Computed properties of Ti2GaO (P63/mmc)

Ti2GaO was modelled from Ti2AlO (P63/mmc; itself a constructed crystal) by replacing Al by Ga.

Method
Our DFT code relaxed the cell in r2SCAN, with our DFT code's soft PAW datasets, plane waves to 500 eV, Gaussian smearing of 0.1 eV. A copy was also relaxed with the hybrid HSE06 (our DFT code), the machine-learned potential SevenNet-0 and BEEF-vdW (VASP).

Computing times, on virtual CPUs of a shared AMD EPYC server
Method | k-points | One run
r2SCAN (our DFT code) | 15×15×3 | 46 s on 1 CPU
r2SCAN (VASP) | 15×15×3 | not given
BEEF-vdW (VASP) | 15×15×3 | not given
r2SCAN+D3(BJ) (our DFT code) | 15×15×3 | 23 s on 1 CPU
HSE06 (our DFT code) | 14×14×3 | 33 s on 8 CPUs
SevenNet-0 | n/a | under 1 s on 1 CPU
PBEsol+DMFT (w2dynamics) | 14×14×2 | not given
One run is the wall time to compute the 8-atom cell from scratch, at fixed geometry with those k-points, plus any analysis of its bands, orbitals and charges, which differs between methods. DMFT's k-points and times are for primitive cells, which can have fewer atoms, and one run covers its bands and all the iterations of its loop.

HSE06 tends to make a metal's bands too wide and its moments too large, so a GGA is often nearer to measurement. BEEF-vdW is a GGA with nonlocal correlation for dispersion forces, fitted with surface chemistry in mind. The density of states is a broadened average over interpolated bands, and can be 20% or more from the value at the Fermi level itself.

Structure
{"space_group": "P63/mmc (No. 194)", "abc_angstrom": [2.905, 2.905, 13.902], "angles": [90, 90, 120], "sites": [["O", "2a", 0, 0, 0], ["Ga", "2c", 0.3333, 0.6667, 0.25], ["Ti", "4f", 0.6667, 0.3333, 0.0946]]}

Properties
Method | Formation energy (eV/atom) | Volume per atom (Å³) | Bulk modulus (GPa) | Density of states within 0.4 eV of E_F (states/eV per atom)
r2SCAN | −1.600 | 12.70 | n/a | 0.61
HSE06 | −1.509 | 12.58 | n/a | 0.50
SevenNet-0 | −1.398 | 13.08 | 131 | n/a
BEEF-vdW | −1.457 | 13.05 | n/a | 0.66

It has no band gap in r2SCAN, and the states at the Fermi level are mainly Ti d. It has none in HSE06 either. Dynamical mean-field theory (PBEsol+DMFT in w2dynamics; U = 4.6 eV and J = 0.57 eV on Ti d; a static U of 8 eV on O p) describes the paramagnet at 600 K. Such results depend on U and J, and some true Mott insulators stay metals. The paramagnet is a Fermi liquid. It has a mass enhancement of 1.3 and no large unscreened d moment.

Stability
At 0 K, SevenNet-0 finds no imaginary vibration in a supercell of 32 atoms.